Relaxed structures: Fm-3m BaO(100) on P42/mnm GeO2(100)

5 cells of BaO(100) on 6 of GeO2(100), with [031] along [001]; the film is strained by +0.9% and −1.1% in the plane and +0.3% along its normal. The learned potential PET-MAD placed the film on the substrate, for up to three pairs of terminations. DFT then relaxed up to 6 Å on each side of the interface, with the rest of the substrate held and the rest of the film rigid, and the same atoms of each slab alone.

The interface (35 Ba, 48 Ge and 131 O atoms), relaxed in r2SCAN+rVV10:
214
Lattice="8.6258 0 0 0 8.7991 0 0 0 50.4" pbc="T T F"
O 2.874 1.603 6.747
O 5.75 1.603 6.747
O 8.625 1.603 6.747
O 2.874 6.002 6.747
O 5.75 6.002 6.747
O 8.625 6.002 6.747
Ge 1.437 2.125 7.72
Ge 4.312 2.125 7.72
Ge 7.187 2.125 7.72
Ge 1.437 6.524 7.72
Ge 4.312 6.524 7.72
Ge 7.187 6.524 7.72
O 0 3.203 8.49
O 2.876 3.203 8.49
O 5.751 3.203 8.49
O 0 7.603 8.49
O 2.876 7.603 8.49
O 5.751 7.603 8.49
O 1.438 0.923 9.104
O 4.313 0.923 9.104
O 7.188 0.923 9.104
O 1.438 5.323 9.104
O 4.313 5.323 9.104
O 7.188 5.323 9.104
Ge 0 0.002 9.918
Ge 2.875 0.002 9.918
Ge 5.751 0.002 9.918
Ge 0 4.402 9.918
Ge 2.875 4.402 9.918
Ge 5.751 4.402 9.918
O 1.438 3.545 10.763
O 4.313 3.545 10.763
O 7.189 3.545 10.763
O 1.438 7.944 10.763
O 4.313 7.944 10.763
O 7.189 7.944 10.763
O 0 1.345 11.27
O 2.875 1.345 11.27
O 5.751 1.345 11.27
O 0 5.744 11.27
O 2.875 5.744 11.27
O 5.751 5.744 11.27
Ge 1.438 2.2 12.121
Ge 4.313 2.2 12.121
Ge 7.188 2.2 12.121
Ge 1.438 6.599 12.121
Ge 4.313 6.599 12.121
Ge 7.188 6.599 12.121
O 0 3.055 12.977
O 2.875 3.055 12.977
O 5.751 3.055 12.977
O 0 7.455 12.977
O 2.875 7.455 12.977
O 5.751 7.455 12.977
O 1.438 0.856 13.465
O 4.313 0.856 13.465
O 7.188 0.856 13.465
O 1.438 5.255 13.465
O 4.313 5.255 13.465
O 7.188 5.255 13.465
Ge 0 0 14.321
Ge 2.875 0 14.321
Ge 5.751 0 14.321
Ge 0 4.4 14.321
Ge 2.875 4.4 14.321
Ge 5.751 4.4 14.321
O 1.438 3.544 15.176
O 4.313 3.544 15.176
O 7.188 3.544 15.176
O 1.438 7.943 15.176
O 4.313 7.943 15.176
O 7.188 7.943 15.176
O 0 1.344 15.665
O 2.875 1.344 15.665
O 5.751 1.344 15.665
O 0 5.744 15.665
O 2.875 5.744 15.665
O 5.751 5.744 15.665
Ge 1.438 2.2 16.521
Ge 4.313 2.2 16.521
Ge 7.188 2.2 16.521
Ge 1.438 6.599 16.521
Ge 4.313 6.599 16.521
Ge 7.188 6.599 16.521
O 0 3.055 17.376
O 2.875 3.055 17.376
O 5.751 3.055 17.376
O 0 7.455 17.376
O 2.875 7.455 17.376
O 5.751 7.455 17.376
O 1.438 0.856 17.865
O 4.313 0.856 17.865
O 7.188 0.856 17.865
O 1.438 5.255 17.865
O 4.313 5.255 17.865
O 7.188 5.255 17.865
Ge 0 0 18.72
Ge 2.875 0 18.72
Ge 5.751 0 18.72
Ge 0 4.4 18.72
Ge 2.875 4.4 18.72
Ge 5.751 4.4 18.72
O 1.438 3.541 19.577
O 4.311 3.541 19.575
O 7.187 3.54 19.577
O 1.439 7.94 19.572
O 4.316 7.946 19.576
O 7.188 7.942 19.578
O 0 1.338 20.092
O 2.87 1.336 20.091
O 5.745 1.335 20.083
O 2.874 5.74 20.08
O 5.758 5.737 20.087
O 8.624 5.731 20.092
Ge 1.433 2.205 20.927
Ge 4.307 2.195 20.919
Ge 7.183 2.198 20.92
Ge 1.438 6.597 20.918
Ge 4.319 6.603 20.911
Ge 7.192 6.599 20.928
O 0.004 7.513 21.749
O 2.883 7.511 21.743
O 2.872 3.113 21.759
O 5.737 3.107 21.751
O 8.618 3.114 21.762
O 5.758 7.514 21.762
O 4.315 5.394 22.33
O 1.442 0.997 22.37
O 4.312 0.99 22.358
O 7.19 0.999 22.355
O 1.431 5.396 22.361
O 7.182 5.396 22.382
Ge 5.728 4.318 23.109
Ge 8.599 4.314 23.149
Ge 2.861 4.359 23.102
Ge 0.023 8.732 23.111
Ge 2.887 8.715 23.109
Ge 5.774 8.732 23.127
O 1.432 3.787 24.11
O 7.143 3.757 24.119
O 4.283 3.858 24.139
O 1.457 8.147 24.09
O 4.33 8.205 24.124
O 7.227 8.223 24.133
Ba 0.424 7.173 26.826
Ba 3.878 0.074 26.933
Ba 7.324 1.906 26.859
Ba 2.183 3.615 26.885
Ba 5.598 5.382 26.893
O 1.258 1.019 27.113
O 8.21 4.564 27.114
O 3.005 6.233 27.112
O 4.777 2.679 27.162
O 6.425 8.001 27.167
O 7.336 1.883 29.631
O 5.601 5.377 29.612
O 3.873 0.088 29.681
Ba 1.282 0.99 29.676
Ba 4.747 2.739 29.694
O 2.156 3.623 29.681
Ba 8.203 4.519 29.663
Ba 3.005 6.26 29.678
O 0.435 7.159 29.651
Ba 6.48 8.028 29.683
Ba 3.88 0.106 32.465
O 1.292 0.986 32.465
Ba 7.33 1.866 32.465
O 4.743 2.746 32.465
Ba 2.155 3.626 32.465
O 8.193 4.506 32.465
Ba 5.605 5.386 32.465
O 3.017 6.266 32.465
Ba 0.43 7.146 32.465
O 6.468 8.025 32.465
O 3.88 0.106 35.232
Ba 1.292 0.986 35.232
O 7.33 1.866 35.232
Ba 4.743 2.746 35.232
O 2.155 3.626 35.232
Ba 8.193 4.506 35.232
O 5.605 5.386 35.232
Ba 3.017 6.266 35.232
O 0.43 7.146 35.232
Ba 6.468 8.025 35.232
Ba 3.88 0.106 37.999
O 1.292 0.986 37.999
Ba 7.33 1.866 37.999
O 4.743 2.746 37.999
Ba 2.155 3.626 37.999
O 8.193 4.506 37.999
Ba 5.605 5.386 37.999
O 3.017 6.266 37.999
Ba 0.43 7.146 37.999
O 6.468 8.025 37.999
O 3.872 0.105 40.839
Ba 1.294 0.99 40.78
O 7.322 1.865 40.839
Ba 4.745 2.75 40.78
O 2.146 3.625 40.839
Ba 8.195 4.51 40.78
O 5.597 5.385 40.839
Ba 3.02 6.269 40.78
O 0.421 7.145 40.839
Ba 6.47 8.029 40.78
O 1.288 0.973 43.374
O 4.739 2.733 43.374
O 8.189 4.492 43.374
O 3.014 6.252 43.374
O 6.464 8.012 43.374
Ba 3.88 0.103 43.512
Ba 7.33 1.863 43.512
Ba 2.155 3.623 43.512
Ba 5.605 5.382 43.512
Ba 0.429 7.142 43.512

The strained slab of Fm-3m BaO(100) alone (35 Ba and 35 O atoms), relaxed in r2SCAN+rVV10:
70
Lattice="8.6258 0 0 0 8.7991 0 0 0 30.24" pbc="T T F"
Ba 3.88 0.11 6.846
Ba 7.33 1.868 6.847
Ba 2.152 3.63 6.848
Ba 5.603 5.388 6.847
Ba 0.429 7.147 6.846
O 1.295 0.984 6.986
O 4.747 2.743 6.985
O 8.198 4.505 6.985
O 3.019 6.263 6.985
O 6.469 8.024 6.985
O 3.882 0.112 9.496
O 7.332 1.871 9.496
O 2.156 3.631 9.496
O 5.607 5.391 9.494
O 0.432 7.15 9.496
Ba 1.294 0.993 9.577
Ba 4.743 2.753 9.576
Ba 8.193 4.513 9.578
Ba 3.018 6.274 9.577
Ba 6.469 8.033 9.576
Ba 3.886 0.116 12.359
O 1.298 0.996 12.359
Ba 7.336 1.876 12.359
O 4.748 2.756 12.359
Ba 2.16 3.635 12.359
O 8.198 4.515 12.359
Ba 5.611 5.395 12.359
O 3.023 6.275 12.359
Ba 0.435 7.155 12.359
O 6.473 8.035 12.359
O 3.886 0.116 15.127
Ba 1.298 0.996 15.127
O 7.336 1.876 15.127
Ba 4.748 2.756 15.127
O 2.16 3.635 15.127
Ba 8.198 4.515 15.127
O 5.611 5.395 15.127
Ba 3.023 6.275 15.127
O 0.435 7.155 15.127
Ba 6.473 8.035 15.127
Ba 3.886 0.116 17.894
O 1.298 0.996 17.894
Ba 7.336 1.876 17.894
O 4.748 2.756 17.894
Ba 2.16 3.635 17.894
O 8.198 4.515 17.894
Ba 5.611 5.395 17.894
O 3.023 6.275 17.894
Ba 0.435 7.155 17.894
O 6.473 8.035 17.894
O 3.877 0.115 20.734
Ba 1.3 1 20.675
O 7.327 1.875 20.734
Ba 4.75 2.759 20.675
O 2.152 3.634 20.734
Ba 8.201 4.519 20.675
O 5.602 5.394 20.734
Ba 3.025 6.279 20.675
O 0.427 7.154 20.734
Ba 6.476 8.039 20.675
O 1.294 0.982 23.268
O 4.744 2.742 23.268
O 8.195 4.502 23.268
O 3.019 6.262 23.268
O 6.47 8.022 23.268
Ba 3.885 0.112 23.407
Ba 7.336 1.872 23.407
Ba 2.16 3.632 23.407
Ba 5.611 5.392 23.407
Ba 0.435 7.152 23.407
